Relaxed crystal structures

As4S3 (Pnma), relaxed in r2SCAN+rVV10:
{"group": "Pnma", "cell": {"a": 11.239, "b": 9.89, "c": 6.566}, "sites": [["As", "4c", 0.1828, 0.25, 0.1789], ["As", "4c", 0.9126, 0.25, 0.8926], ["As", "8d", 0.0699, 0.1231, 0.7094], ["S", "4c", 0.9837, 0.25, 0.2087], ["S", "8d", 0.1996, 0.0788, 0.9557]]}

As4S3 (Pnma), relaxed in r2SCAN:
{"group": "Pnma", "cell": {"a": 11.534, "b": 10.266, "c": 6.773}, "sites": [["As", "4c", 0.1799, 0.25, 0.1738], ["As", "4c", 0.9172, 0.25, 0.8972], ["As", "8d", 0.0708, 0.128, 0.7191], ["S", "4c", 0.986, 0.25, 0.2032], ["S", "8d", 0.1963, 0.0849, 0.9582]]}

As4SeS2 (Pnma), relaxed in r2SCAN+rVV10:
{"group": "Pnma", "cell": {"a": 11.547, "b": 9.898, "c": 6.58}, "sites": [["As", "4c", 0.1862, 0.25, 0.1808], ["As", "4c", 0.9173, 0.25, 0.8808], ["As", "8d", 0.0749, 0.1232, 0.7102], ["Se", "4c", 0.9805, 0.25, 0.221], ["S", "8d", 0.1996, 0.0787, 0.9592]]}

GaAsS4 (I-4), relaxed in r2SCAN+rVV10:
{"group": "I-4", "cell": {"a": 5.528, "c": 9.135}, "sites": [["As", "2a", 0, 0, 0], ["Ga", "2c", 0, 0.5, 0.25], ["S", "8g", 0.2404, 0.2326, 0.1265]]}

As9S7 (P1), relaxed in r2SCAN+rVV10:
{"group": "P1", "cell": {"a": 9.4, "b": 13.687, "c": 6.536, "alpha": 88.45, "beta": 104.66, "gamma": 90.6}, "sites": [["As", "1a", 0.0146, 0.8626, 0.6897], ["As", "1a", 0.1176, 0.0315, 0.7721], ["As", "1a", 0.4283, 0.8759, 0.876], ["As", "1a", 0.3174, 0.8768, 0.1878], ["As", "1a", 0.229, 0.7661, 0.6865], ["As", "1a", 0.1223, 0.7627, 0.0023], ["As", "1a", 0.8672, 0.9909, 0.232], ["As", "1a", 0.5662, 0.1456, 0.1593], ["As", "1a", 0.6669, 0.1425, 0.8271], ["As", "1a", 0.9457, 0.1739, 0.2829], ["As", "1a", 0.3647, 0.526, 0.7326], ["As", "1a", 0.0657, 0.365, 0.6406], ["As", "1a", 0.1762, 0.3819, 0.3178], ["As", "1a", 0.4455, 0.3441, 0.7844], ["As", "1a", 0.6214, 0.4893, 0.2628], ["As", "1a", 0.9225, 0.648, 0.3543], ["As", "1a", 0.8115, 0.632, 0.6788], ["As", "1a", 0.5439, 0.672, 0.2141], ["S", "1a", 0.341, 0.015, 0.7081], ["S", "1a", 0.1951, 0.0182, 0.1261], ["S", "1a", 0.6483, 1.001, 0.311], ["S", "1a", 0.7752, 0.9949, 0.8811], ["S", "1a", 0.7475, 0.2334, 0.3665], ["S", "1a", 0.878, 0.226, 0.9455], ["S", "1a", 0.1406, 0.5083, 0.794], ["S", "1a", 0.2811, 0.531, 0.3792], ["S", "1a", 0.2453, 0.2775, 0.859], ["S", "1a", 0.3855, 0.2989, 0.4462], ["S", "1a", 0.845, 0.5048, 0.2004], ["S", "1a", 0.7055, 0.4836, 0.6161], ["S", "1a", 0.7445, 0.7373, 0.1383], ["S", "1a", 0.6028, 0.7165, 0.5521]]}

As6S5 (P1), relaxed in r2SCAN+rVV10:
{"group": "P1", "cell": {"a": 9.549, "b": 13.821, "c": 6.651, "alpha": 91.47, "beta": 105.48, "gamma": 91.4}, "sites": [["As", "1a", 0.12, 0.026, 0.718], ["As", "1a", 0.036, 0.8564, 0.5914], ["As", "1a", 0.4201, 0.8712, 0.8662], ["As", "1a", 0.1311, -0.0089, 0.0853], ["As", "1a", 0.3251, 0.8698, 0.1837], ["As", "1a", -0.0219, 0.8412, -0.0562], ["As", "1a", 0.8235, 1.0046, 0.2115], ["As", "1a", 0.5408, 0.1641, 0.1364], ["As", "1a", 0.6472, 0.1551, 0.8168], ["As", "1a", 0.9171, 0.183, 0.2809], ["As", "1a", 0.3496, 0.5336, 0.7622], ["As", "1a", 0.05, 0.3729, 0.6569], ["As", "1a", 0.1577, 0.3863, 0.3402], ["As", "1a", 0.4244, 0.3538, 0.7995], ["As", "1a", 0.6023, 0.488, 0.2917], ["As", "1a", 0.9008, 0.648, 0.3651], ["As", "1a", 0.8062, 0.6388, 0.6958], ["As", "1a", 0.5264, 0.6675, 0.2512], ["S", "1a", 0.3526, 0.0165, 0.7253], ["S", "1a", 0.2467, 0.7818, 0.6421], ["S", "1a", 0.1591, 0.7446, 0.095], ["S", "1a", 0.6068, 0.0209, 0.2805], ["S", "1a", 0.738, 1.0056, 0.8628], ["S", "1a", 0.7244, 0.2478, 0.3597], ["S", "1a", 0.8615, 0.2332, 0.9524], ["S", "1a", 0.1287, 0.5165, 0.8187], ["S", "1a", 0.266, 0.534, 0.4139], ["S", "1a", 0.2255, 0.2883, 0.8666], ["S", "1a", 0.362, 0.305, 0.4626], ["S", "1a", 0.8172, 0.5019, 0.216], ["S", "1a", 0.6963, 0.4906, 0.6388], ["S", "1a", 0.7185, 0.7303, 0.1621], ["S", "1a", 0.6013, 0.7198, 0.5855]]}

As6S5 (P1), relaxed in r2SCAN+rVV10:
{"group": "P1", "cell": {"a": 9.649, "b": 13.696, "c": 6.745, "alpha": 88.3, "beta": 107.53, "gamma": 89.61}, "sites": [["As", "1a", 0.03, 0.877, 0.64], ["As", "1a", 0.1099, 0.7634, 0.9492], ["As", "1a", 0.2467, 0.7758, 0.6948], ["As", "1a", 0.1265, 0.0483, 0.6869], ["As", "1a", 0.4388, 0.8953, 0.8416], ["As", "1a", 0.3863, 0.9512, 0.1662], ["As", "1a", 0.9255, 1.0155, 0.1671], ["As", "1a", 0.6134, 0.1599, 0.0912], ["As", "1a", 0.6959, 0.1564, 0.7592], ["As", "1a", 0.9814, 0.1999, 0.1994], ["As", "1a", 0.3943, 0.5418, 0.6481], ["As", "1a", 0.102, 0.3825, 0.5514], ["As", "1a", 0.2023, 0.4013, 0.2358], ["As", "1a", 0.477, 0.3595, 0.6987], ["As", "1a", 0.6463, 0.5058, 0.1877], ["As", "1a", 0.9392, 0.6645, 0.2972], ["As", "1a", 0.8304, 0.6453, 0.6049], ["As", "1a", 0.5635, 0.6884, 0.1377], ["S", "1a", 0.3436, 0.0245, 0.633], ["S", "1a", 0.2162, 0.0694, 0.0292], ["S", "1a", 0.2621, 0.8261, 0.235], ["S", "1a", 0.718, 0.0201, 0.2512], ["S", "1a", 0.814, 1.0116, 0.8231], ["S", "1a", 0.7874, 0.2547, 0.2837], ["S", "1a", 0.8965, 0.247, 0.8639], ["S", "1a", 0.1772, 0.5242, 0.7048], ["S", "1a", 0.3034, 0.5496, 0.3001], ["S", "1a", 0.2843, 0.2937, 0.7687], ["S", "1a", 0.4111, 0.3166, 0.3654], ["S", "1a", 0.8659, 0.5227, 0.1405], ["S", "1a", 0.7316, 0.4972, 0.5361], ["S", "1a", 0.7595, 0.7538, 0.0769], ["S", "1a", 0.6223, 0.73, 0.4715]]}

As6S5 (P1), no spin, relaxed in r2SCAN+rVV10:
{"group": "P1", "cell": {"a": 9.666, "b": 13.667, "c": 6.782, "alpha": 90.15, "beta": 108.04, "gamma": 90.47}, "sites": [["As", "1a", 0.089, 0.014, 0.687], ["As", "1a", 0.2476, 0.0788, 0.0219], ["As", "1a", 0.3508, 0.0246, 0.7494], ["As", "1a", 0.0428, 0.8332, 0.6591], ["As", "1a", 0.4244, 0.8538, 0.8481], ["As", "1a", 0.3311, 0.8182, 0.1491], ["As", "1a", 0.8931, 0.975, 0.1742], ["As", "1a", 0.6127, 0.1398, 0.1263], ["As", "1a", 0.6904, 0.1319, 0.7916], ["As", "1a", 0.9861, 0.1555, 0.236], ["As", "1a", 0.4032, 0.5276, 0.6558], ["As", "1a", 0.1134, 0.363, 0.5822], ["As", "1a", 0.2072, 0.3693, 0.2625], ["As", "1a", 0.4914, 0.3474, 0.722], ["As", "1a", 0.6605, 0.4613, 0.2092], ["As", "1a", 0.9444, 0.6314, 0.2989], ["As", "1a", 0.8441, 0.6178, 0.6123], ["As", "1a", 0.5686, 0.6395, 0.1461], ["S", "1a", 0.2453, 0.7794, 0.6012], ["S", "1a", 0.0961, 0.7799, 0.9853], ["S", "1a", 0.3251, 0.9685, 0.274], ["S", "1a", 0.6857, -0.0094, 0.2539], ["S", "1a", 0.7842, 0.9801, 0.8302], ["S", "1a", 0.8055, 0.2188, 0.3379], ["S", "1a", 0.9027, 0.2127, 0.9112], ["S", "1a", 0.1891, 0.5113, 0.7187], ["S", "1a", 0.308, 0.5202, 0.3099], ["S", "1a", 0.3013, 0.2853, 0.8044], ["S", "1a", 0.4178, 0.2904, 0.3955], ["S", "1a", 0.8766, 0.4831, 0.1549], ["S", "1a", 0.7496, 0.4654, 0.5561], ["S", "1a", 0.758, 0.7101, 0.0763], ["S", "1a", 0.632, 0.694, 0.4756]]}

As6S5 (P1), no spin, relaxed in r2SCAN+rVV10:
{"group": "P1", "cell": {"a": 9.701, "b": 13.822, "c": 6.659, "alpha": 88.67, "beta": 105.23, "gamma": 90.63}, "sites": [["As", "1a", 0.071, 0.017, 0.757], ["As", "1a", 0.3027, 0.0804, 0.7248], ["As", "1a", 0.2605, 0.0429, 0.0716], ["As", "1a", 0.0422, 0.8366, 0.7407], ["As", "1a", 0.3462, 0.8743, 0.1534], ["As", "1a", 0.4267, 0.8264, 0.8391], ["As", "1a", 0.9036, 0.9876, 0.2772], ["As", "1a", 0.6125, 0.1414, 0.1984], ["As", "1a", 0.7025, 0.1267, 0.8642], ["As", "1a", 0.98, 0.1694, 0.305], ["As", "1a", 0.3872, 0.5378, 0.748], ["As", "1a", 0.1012, 0.3763, 0.6882], ["As", "1a", 0.2007, 0.3837, 0.3627], ["As", "1a", 0.4731, 0.3585, 0.8192], ["As", "1a", 0.6478, 0.4773, 0.2913], ["As", "1a", 0.9344, 0.6384, 0.3562], ["As", "1a", 0.8357, 0.6273, 0.6836], ["As", "1a", 0.5651, 0.6561, 0.2286], ["S", "1a", 0.1332, 0.7998, 0.0782], ["S", "1a", 0.2193, 0.7763, 0.6255], ["S", "1a", 0.4594, 0.9682, 0.693], ["S", "1a", 0.6923, -0.0004, 0.3543], ["S", "1a", 0.8067, 0.9804, 0.9361], ["S", "1a", 0.7906, 0.2304, 0.3916], ["S", "1a", 0.9062, 0.2127, 0.9688], ["S", "1a", 0.1727, 0.5226, 0.816], ["S", "1a", 0.3007, 0.5324, 0.4023], ["S", "1a", 0.2822, 0.299, 0.9119], ["S", "1a", 0.4078, 0.3057, 0.4924], ["S", "1a", 0.8617, 0.4932, 0.2218], ["S", "1a", 0.7349, 0.4789, 0.6377], ["S", "1a", 0.7553, 0.7213, 0.1425], ["S", "1a", 0.6301, 0.707, 0.5567]]}

As6S5 (P1), no spin, relaxed in r2SCAN+rVV10:
{"group": "P1", "cell": {"a": 10.573, "b": 9.606, "c": 8.73, "alpha": 89.18, "beta": 103.41, "gamma": 92.26}, "sites": [["As", "1a", 0.95, 0.199, 0.026], ["As", "1a", 0.1862, 0.1875, 0.1225], ["As", "1a", 0.0381, 0.0454, 0.2476], ["As", "1a", 0.8334, 0.3792, 0.1451], ["As", "1a", 1.0079, 0.1891, 0.4688], ["As", "1a", 0.1353, 0.4138, 0.4495], ["As", "1a", 0.5335, 0.6958, 0.0454], ["As", "1a", 0.529, 0.6889, 0.4424], ["As", "1a", 0.3642, 0.8626, 0.1087], ["As", "1a", 0.6662, 0.9019, 0.3729], ["As", "1a", -0.005, 0.7702, 0.9716], ["As", "1a", -0.0074, 0.7997, 0.574], ["As", "1a", 0.1551, 0.6016, 0.8892], ["As", "1a", 0.8489, 0.5873, 0.6311], ["As", "1a", 0.4678, 0.2882, 0.9132], ["As", "1a", 0.5322, 0.2809, 0.5396], ["As", "1a", 0.641, 0.1075, 0.8952], ["As", "1a", 0.3703, 0.0811, 0.5795], ["S", "1a", 0.8079, 0.2561, 0.3568], ["S", "1a", 0.9832, 0.5332, 0.2758], ["S", "1a", 0.2691, 0.3511, 0.3021], ["S", "1a", 0.5458, 0.5478, 0.2468], ["S", "1a", 0.5025, 0.0291, 0.2368], ["S", "1a", 0.7169, 0.8168, 0.1594], ["S", "1a", 0.3292, 0.7581, 0.326], ["S", "1a", -0.0142, 0.9307, 0.7818], ["S", "1a", 0.0068, 0.4483, 0.7542], ["S", "1a", 0.8065, 0.6611, 0.8551], ["S", "1a", 0.1901, 0.719, 0.6795], ["S", "1a", 0.4941, 0.4315, 0.718], ["S", "1a", 0.5104, 0.946, 0.7449], ["S", "1a", 0.2913, 0.174, 0.7706], ["S", "1a", 0.7149, 0.2036, 0.697]]}

As6S5 (P1), no spin, relaxed in r2SCAN+rVV10:
{"group": "P1", "cell": {"a": 9.391, "b": 14.271, "c": 6.572, "alpha": 87.18, "beta": 105.14, "gamma": 89.53}, "sites": [["As", "1a", 0.013, 0.876, 0.682], ["As", "1a", 0.1216, 0.0354, 0.728], ["As", "1a", 0.4238, 0.8706, 0.8596], ["As", "1a", 0.3202, 0.8917, 0.1694], ["As", "1a", 0.2223, 0.7773, 0.6453], ["As", "1a", 0.0834, 0.8114, 0.0508], ["As", "1a", 0.8748, 0.9959, 0.2103], ["As", "1a", 0.5675, 0.1439, 0.1187], ["As", "1a", 0.6651, 0.1355, 0.7861], ["As", "1a", 0.9464, 0.1717, 0.2351], ["As", "1a", 0.349, 0.5085, 0.6858], ["As", "1a", 0.0611, 0.3493, 0.5776], ["As", "1a", 0.1761, 0.3746, 0.2642], ["As", "1a", 0.4437, 0.3353, 0.7389], ["As", "1a", 0.6145, 0.4936, 0.2244], ["As", "1a", 0.9232, 0.6361, 0.3482], ["As", "1a", 0.8018, 0.6159, 0.6598], ["As", "1a", 0.5439, 0.6723, 0.1846], ["S", "1a", 0.3425, 0.0046, 0.668], ["S", "1a", 0.2072, 0.0327, 0.0836], ["S", "1a", 0.1667, 0.6875, 0.9089], ["S", "1a", 0.6567, 0.0067, 0.2881], ["S", "1a", 0.7781, 0.9937, 0.8606], ["S", "1a", 0.7463, 0.2307, 0.3122], ["S", "1a", 0.874, 0.2162, 0.8924], ["S", "1a", 0.1235, 0.4843, 0.7349], ["S", "1a", 0.2709, 0.5181, 0.3326], ["S", "1a", 0.246, 0.2664, 0.804], ["S", "1a", 0.3911, 0.2972, 0.4008], ["S", "1a", 0.8428, 0.505, 0.1792], ["S", "1a", 0.6929, 0.4775, 0.5777], ["S", "1a", 0.752, 0.7314, 0.1317], ["S", "1a", 0.5953, 0.7033, 0.5268]]}

As6S5 (P1), relaxed in r2SCAN+rVV10:
{"group": "P1", "cell": {"a": 9.391, "b": 14.271, "c": 6.572, "alpha": 87.17, "beta": 105.14, "gamma": 89.53}, "sites": [["As", "1a", 0.013, 0.876, 0.682], ["As", "1a", 0.1216, 0.0354, 0.728], ["As", "1a", 0.4238, 0.8706, 0.8595], ["As", "1a", 0.3203, 0.8916, 0.1693], ["As", "1a", 0.2223, 0.7773, 0.6452], ["As", "1a", 0.0835, 0.8114, 0.0509], ["As", "1a", 0.8749, 0.9958, 0.2103], ["As", "1a", 0.5676, 0.1439, 0.1189], ["As", "1a", 0.6651, 0.1356, 0.7862], ["As", "1a", 0.9465, 0.1716, 0.2351], ["As", "1a", 0.349, 0.5086, 0.6857], ["As", "1a", 0.0611, 0.3493, 0.5776], ["As", "1a", 0.1762, 0.3746, 0.2642], ["As", "1a", 0.4438, 0.3354, 0.739], ["As", "1a", 0.6146, 0.4936, 0.2245], ["As", "1a", 0.9232, 0.6361, 0.3483], ["As", "1a", 0.8018, 0.616, 0.6599], ["As", "1a", 0.5439, 0.6723, 0.1846], ["S", "1a", 0.3425, 0.0045, 0.6678], ["S", "1a", 0.2072, 0.0327, 0.0835], ["S", "1a", 0.1667, 0.6875, 0.9089], ["S", "1a", 0.6567, 0.0066, 0.2882], ["S", "1a", 0.7782, 0.9937, 0.8606], ["S", "1a", 0.7465, 0.2307, 0.3123], ["S", "1a", 0.874, 0.2162, 0.8924], ["S", "1a", 0.1235, 0.4843, 0.7348], ["S", "1a", 0.2708, 0.5181, 0.3325], ["S", "1a", 0.2461, 0.2664, 0.804], ["S", "1a", 0.3912, 0.2972, 0.4009], ["S", "1a", 0.8428, 0.505, 0.1794], ["S", "1a", 0.6929, 0.4775, 0.5779], ["S", "1a", 0.752, 0.7314, 0.1317], ["S", "1a", 0.5953, 0.7034, 0.5268]]}

As6S5 (P1), relaxed in r2SCAN+rVV10:
{"group": "P1", "cell": {"a": 10.059, "b": 9.469, "c": 9.116, "alpha": 91.16, "beta": 102.18, "gamma": 87.46}, "sites": [["As", "1a", 0.137, 0.343, 0.455], ["As", "1a", 0.9672, 0.1616, 0.4572], ["As", "1a", 0.8236, 0.3914, 0.1563], ["As", "1a", 0.9816, 0.207, 0.0742], ["As", "1a", -0.0079, 0.536, 0.3218], ["As", "1a", 0.2012, 0.2973, 0.2099], ["As", "1a", 0.5075, 0.6996, 0.0869], ["As", "1a", 0.5156, 0.7331, 0.4701], ["As", "1a", 0.3497, 0.9092, 0.1462], ["As", "1a", 0.6709, 0.9127, 0.3796], ["As", "1a", 0.0235, 0.7877, 0.9567], ["As", "1a", -0.0061, 0.8028, 0.5722], ["As", "1a", 0.1766, 0.5957, 0.8608], ["As", "1a", 0.8459, 0.6073, 0.6478], ["As", "1a", 0.5017, 0.3024, 0.9664], ["As", "1a", 0.4907, 0.2805, 0.5826], ["As", "1a", 0.6553, 0.0918, 0.8991], ["As", "1a", 0.3324, 0.101, 0.6655], ["S", "1a", 0.7766, 0.2892, 0.3578], ["S", "1a", 0.9882, 0.041, 0.2477], ["S", "1a", 0.1551, 0.5334, 0.1843], ["S", "1a", 0.5142, 0.5686, 0.2899], ["S", "1a", 0.5097, 0.0602, 0.2496], ["S", "1a", 0.7085, 0.7959, 0.1759], ["S", "1a", 0.3146, 0.8388, 0.3668], ["S", "1a", 0.0065, 0.9458, 0.7746], ["S", "1a", 0.0121, 0.4507, 0.7492], ["S", "1a", 0.8182, 0.6978, 0.8676], ["S", "1a", 0.2002, 0.6973, 0.6484], ["S", "1a", 0.4984, 0.4404, 0.7685], ["S", "1a", 0.4916, 0.9466, 0.7894], ["S", "1a", 0.2978, 0.2118, 0.8743], ["S", "1a", 0.692, 0.1738, 0.6829]]}

As6S5 (P1), relaxed in r2SCAN+rVV10:
{"group": "P1", "cell": {"a": 6.664, "b": 6.628, "c": 19.588, "alpha": 83.12, "beta": 98.64, "gamma": 97.38}, "sites": [["As", "1a", 0.48, 0.206, 0.2275], ["As", "1a", 0.1227, 0.1742, 0.2544], ["As", "1a", 0.1501, 0.5554, 0.1119], ["As", "1a", 0.0873, 0.2045, 0.0707], ["As", "1a", 0.5083, 0.5545, 0.1656], ["As", "1a", 0.4318, 0.0979, 0.1083], ["As", "1a", 0.7358, 0.7916, 0.4966], ["As", "1a", 0.7248, 0.7966, 0.3183], ["As", "1a", 0.6792, 0.4225, 0.4579], ["As", "1a", 0.3585, 0.7465, 0.354], ["As", "1a", 0.1203, 0.2379, 0.5529], ["As", "1a", 0.138, 0.2375, 0.7314], ["As", "1a", 0.1783, 0.6077, 0.5903], ["As", "1a", 0.5032, 0.2883, 0.6942], ["As", "1a", 0.7365, 0.8193, 0.9737], ["As", "1a", 0.6988, 0.8612, 0.794], ["As", "1a", 0.6808, 0.464, 0.9263], ["As", "1a", 0.3404, 0.7925, 0.8365], ["S", "1a", 0.0463, 0.4945, 0.2164], ["S", "1a", -0.0393, 0.0213, 0.1612], ["S", "1a", 0.6097, 0.4062, 0.0794], ["S", "1a", 0.8906, 0.9555, 0.4085], ["S", "1a", 0.3565, 0.4239, 0.4043], ["S", "1a", 0.4273, 0.8891, 0.4536], ["S", "1a", 0.8195, 0.4875, 0.3597], ["S", "1a", -0.0325, 0.0779, 0.6419], ["S", "1a", 0.5023, 0.6089, 0.6422], ["S", "1a", 0.4296, 0.1424, 0.5948], ["S", "1a", 0.0438, 0.5464, 0.6896], ["S", "1a", 0.8769, 1.0047, 0.886], ["S", "1a", 0.3515, 0.4647, 0.88], ["S", "1a", 0.4224, 0.9139, 0.9406], ["S", "1a", 0.8035, 0.5513, 0.8253]]}
